Relaxed structures from a DFT study of a vacancy of In next to interstitial H in In2O3 (Ia-3)

They can include metastable forms, forms that only their symmetry keeps from distorting, and reference structures, such as a clean host or a free molecule. Many lattices were held, and may come from another functional. Learned potentials proposed many of the starting structures, and made any amorphous part.

A supercell with the defect (1 H, 31 In and 48 O atoms, charge -2), relaxed in r2SCAN:
80
Lattice="0 10.157 0 0 0 -10.157 -10.157 0 0" pbc="T T T"
In -2.538 7.266 -10.153
In -7.626 7.951 -10.156
In -10.153 0.008 -10.148
In -7.633 2.901 -10.139
In -0.024 5.062 -10.13
O -6.503 1.343 -9.193
O -3.661 3.721 -9.236
O -8.74 6.415 -9.183
O -1.431 8.835 -9.189
O -3.744 0.959 -8.752
O -0.965 1.433 -8.824
O -9.203 3.628 -8.793
O -6.447 4.129 -8.754
O -1.378 6.077 -8.76
O -4.124 6.492 -8.807
O -6.052 8.732 -8.819
O -8.82 9.18 -8.732
In -5.082 2.561 -7.962
In -0.021 7.593 -7.957
In -7.282 0.001 -7.62
In -2.186 0.029 -7.591
In -2.891 5.028 -7.565
In -7.985 5.055 -7.592
In -5.09 7.589 -7.27
In -0.106 2.56 -7.193
O -1.197 4.265 -6.675
O -8.812 0.97 -6.507
O -4.255 3.769 -6.525
O -6.438 6.05 -6.494
O -3.751 9.194 -6.514
O -6.046 1.405 -6.426
O -9.19 6.506 -6.412
O -0.97 8.696 -6.415
O -1.449 1.288 -6.026
O -8.716 3.726 -6.029
O -3.662 6.457 -6.032
O -6.516 8.81 -6.05
In -0.021 0.025 -5.086
In -7.612 2.194 -5.087
In -5.028 5.043 -5.068
In -0.062 5.044 -5.085
In -7.628 7.255 -5.079
In -2.538 7.969 -5.083
In -5.086 10.142 -5.103
H -2.878 1.662 -4.789
O -3.572 1.312 -4.177
O -6.536 3.734 -4.107
O -1.434 6.455 -4.11
O -8.734 8.828 -4.118
O -9.147 1.412 -3.727
O -8.807 6.059 -3.655
O -6.045 6.514 -3.741
O -4.114 8.756 -3.728
O -6.35 0.975 -3.648
O -0.828 3.769 -3.625
O -1.336 9.191 -3.642
O -3.876 4.223 -3.492
In -5.032 2.599 -2.91
In -10.154 7.598 -2.888
In -7.947 0.004 -2.551
In -2.192 5.026 -2.585
In -7.274 5.072 -2.547
In -2.859 10.14 -2.525
In -10.14 2.564 -2.2
In -5.066 7.598 -2.198
O -1.326 0.963 -1.428
O -4.103 1.407 -1.397
O -8.797 4.133 -1.385
O -3.714 6.075 -1.402
O -6.419 9.186 -1.429
O -6.056 3.64 -1.331
O -0.958 6.495 -1.345
O -9.185 8.736 -1.343
O -8.724 1.341 -0.968
O -6.502 6.423 -0.969
O -3.656 8.822 -0.96
O -1.424 3.723 -0.929
In -5.083 0.007 -0.009
In -2.535 2.186 -0.003
In -5.068 5.072 -0.008

A supercell with the defect (1 H, 31 In and 48 O atoms, charge -2), relaxed in HSE06:
80
Lattice="0 10.157 0 0 0 -10.157 -10.157 0 0" pbc="T T T"
In -2.538 7.264 -10.152
In -7.626 7.949 -10.155
In -10.153 0.008 -10.146
In -7.633 2.9 -10.138
In -0.023 5.061 -10.13
O -6.502 1.341 -9.188
O -3.664 3.719 -9.237
O -8.742 6.416 -9.177
O -1.43 8.834 -9.183
O -3.746 0.964 -8.758
O -0.972 1.431 -8.828
O -9.199 3.631 -8.794
O -6.45 4.125 -8.762
O -1.374 6.079 -8.764
O -4.119 6.49 -8.807
O -6.058 8.732 -8.82
O -8.821 9.176 -8.732
In -5.086 2.561 -7.965
In -0.022 7.59 -7.955
In -7.285 0.001 -7.619
In -2.189 0.025 -7.594
In -2.893 5.029 -7.565
In -7.982 5.054 -7.593
In -5.09 7.587 -7.272
In -0.108 2.562 -7.198
O -1.203 4.262 -6.669
O -8.808 0.975 -6.506
O -4.282 3.794 -6.546
O -6.441 6.06 -6.493
O -3.754 9.189 -6.514
O -6.05 1.4 -6.425
O -9.184 6.504 -6.412
O -0.977 8.687 -6.414
O -6.517 8.81 -6.056
O -1.433 1.273 -6.046
O -8.715 3.726 -6.037
O -3.665 6.459 -6.035
In -0.018 0.02 -5.09
In -7.612 2.196 -5.088
In -5.03 5.045 -5.066
In -0.06 5.046 -5.087
In -7.628 7.256 -5.078
In -2.537 7.965 -5.083
In -5.092 10.135 -5.103
H -2.887 1.643 -4.781
O -3.577 1.295 -4.173
O -6.538 3.734 -4.099
O -1.434 6.457 -4.105
O -8.732 8.829 -4.112
O -9.144 1.408 -3.729
O -8.804 6.071 -3.653
O -6.051 6.514 -3.739
O -4.107 8.754 -3.728
O -6.349 0.98 -3.649
O -0.8 3.796 -3.603
O -1.332 9.186 -3.643
O -3.873 4.219 -3.495
In -5.033 2.602 -2.905
In -10.154 7.598 -2.885
In -7.946 0.004 -2.551
In -2.191 5.027 -2.583
In -7.278 5.073 -2.546
In -2.854 10.134 -2.521
In -10.135 2.564 -2.198
In -5.065 7.597 -2.199
O -1.323 0.967 -1.427
O -4.095 1.403 -1.401
O -8.793 4.128 -1.376
O -3.717 6.079 -1.398
O -6.417 9.181 -1.429
O -6.059 3.642 -1.33
O -0.963 6.496 -1.343
O -9.178 8.737 -1.341
O -8.722 1.34 -0.973
O -6.501 6.423 -0.974
O -3.655 8.821 -0.964
O -1.422 3.722 -0.93
In -5.082 0.005 -0.01
In -2.535 2.188 -0.005
In -5.068 5.071 -0.008

A supercell with the defect (1 H, 31 In and 48 O atoms, charge -2), relaxed in PBEsol:
80
Lattice="0 10.157 0 0 0 -10.157 -10.157 0 0" pbc="T T T"
In -2.539 7.268 -10.152
In -7.626 7.953 -10.155
In -10.154 0.011 -10.145
In -7.633 2.906 -10.14
In -0.024 5.063 -10.126
O -6.503 1.346 -9.19
O -3.664 3.723 -9.235
O -8.742 6.418 -9.178
O -1.431 8.837 -9.183
O -3.746 0.964 -8.754
O -0.971 1.431 -8.811
O -9.204 3.629 -8.79
O -6.448 4.133 -8.757
O -1.378 6.079 -8.76
O -4.122 6.49 -8.807
O -6.056 8.736 -8.819
O -8.821 9.18 -8.731
In -5.087 2.566 -7.964
In -0.022 7.595 -7.956
In -7.285 0.004 -7.618
In -2.188 0.03 -7.587
In -2.895 5.028 -7.567
In -7.989 5.056 -7.591
In -5.092 7.589 -7.271
In -0.113 2.563 -7.185
O -1.197 4.271 -6.672
O -8.825 0.975 -6.506
O -4.249 3.762 -6.521
O -6.44 6.052 -6.491
O -3.752 9.187 -6.516
O -6.054 1.403 -6.428
O -9.189 6.506 -6.411
O -0.973 8.702 -6.414
O -6.515 8.813 -6.052
O -1.478 1.297 -6.001
O -8.72 3.726 -6.028
O -3.664 6.454 -6.035
In -0.026 0.026 -5.082
In -7.612 2.192 -5.085
In -5.032 5.044 -5.071
In -0.06 5.047 -5.081
In -7.628 7.258 -5.078
In -2.539 7.967 -5.082
In -5.08 10.144 -5.103
H -2.818 1.589 -4.839
O -3.55 1.301 -4.196
O -6.533 3.733 -4.108
O -1.433 6.453 -4.106
O -8.736 8.829 -4.113
O -9.147 1.41 -3.726
O -8.807 6.062 -3.656
O -6.05 6.513 -3.741
O -4.111 8.751 -3.729
O -6.345 0.98 -3.649
O -0.834 3.766 -3.627
O -1.334 9.185 -3.64
O -3.877 4.233 -3.493
In -5.021 2.6 -2.92
In -10.152 7.599 -2.885
In -2.189 5.027 -2.581
In -7.946 0.006 -2.549
In -7.271 5.071 -2.548
In -2.861 10.143 -2.53
In -10.139 2.568 -2.197
In -5.066 7.598 -2.198
O -1.326 0.967 -1.422
O -4.1 1.408 -1.402
O -8.797 4.135 -1.381
O -3.713 6.078 -1.399
O -6.419 9.184 -1.427
O -6.057 3.641 -1.336
O -0.961 6.494 -1.343
O -9.182 8.741 -1.341
O -8.725 1.344 -0.969
O -6.501 6.425 -0.972
O -3.657 8.825 -0.963
O -1.422 3.724 -0.928
In -5.084 0.009 -0.01
In -2.537 2.185 -0.002
In -5.069 5.072 -0.012

A supercell with the defect (1 H, 31 In and 48 O atoms, charge -2), relaxed in RPBE:
80
Lattice="0 10.157 0 0 0 -10.157 -10.157 0 0" pbc="T T T"
In -2.538 7.27 -10.152
In -7.626 7.951 -10.156
In -10.153 0.013 -10.143
In -7.633 2.904 -10.138
In -0.027 5.061 -10.121
O -6.511 1.34 -9.193
O -3.65 3.73 -9.235
O -8.732 6.409 -9.18
O -1.444 8.847 -9.183
O -0.964 1.446 -8.814
O -9.207 3.614 -8.793
O -4.127 6.497 -8.813
O -6.052 8.725 -8.826
O -3.751 0.961 -8.743
O -6.437 4.135 -8.741
O -1.378 6.078 -8.749
O -8.828 9.18 -8.72
In -5.077 2.567 -7.956
In -0.025 7.596 -7.953
In -7.287 0.003 -7.619
In -2.186 0.045 -7.579
In -2.896 5.021 -7.562
In -7.992 5.054 -7.589
In -5.093 7.59 -7.272
In -0.116 2.566 -7.176
O -1.192 4.28 -6.675
O -8.836 0.973 -6.519
O -4.195 3.704 -6.478
O -6.43 6.04 -6.502
O -3.756 9.193 -6.53
O -6.054 1.415 -6.424
O -9.195 6.517 -6.402
O -0.968 8.706 -6.406
O -1.5 1.325 -5.983
O -8.71 3.732 -6.018
O -3.654 6.449 -6.035
O -6.524 8.819 -6.048
In -0.034 0.039 -5.077
In -7.612 2.189 -5.086
In -5.026 5.034 -5.08
In -0.065 5.038 -5.071
In -7.628 7.257 -5.078
In -2.539 7.97 -5.083
In -5.074 10.156 -5.108
H -2.821 1.642 -4.836
O -3.539 1.335 -4.205
O -6.543 3.738 -4.116
O -1.444 6.448 -4.106
O -8.728 8.836 -4.119
O -6.042 6.524 -3.751
O -9.147 1.422 -3.73
O -0.887 3.707 -3.671
O -4.113 8.756 -3.738
O -6.337 0.975 -3.638
O -8.816 6.05 -3.646
O -1.329 9.192 -3.629
O -3.878 4.237 -3.495
In -5.02 2.602 -2.927
In -10.152 7.6 -2.885
In -7.945 0.005 -2.55
In -2.189 5.02 -2.586
In -7.266 5.071 -2.549
In -2.862 10.156 -2.537
In -10.144 2.572 -2.206
In -5.062 7.599 -2.202
O -1.319 0.965 -1.434
O -4.104 1.42 -1.397
O -8.806 4.139 -1.396
O -3.713 6.075 -1.412
O -6.412 9.184 -1.439
O -6.053 3.625 -1.33
O -0.954 6.501 -1.338
O -9.187 8.731 -1.335
O -8.715 1.339 -0.967
O -6.51 6.417 -0.971
O -3.644 8.833 -0.963
O -1.435 3.731 -0.928
In -5.084 0.009 -0.011
In -2.537 2.182 -0.003
In -5.066 5.07 -0.016
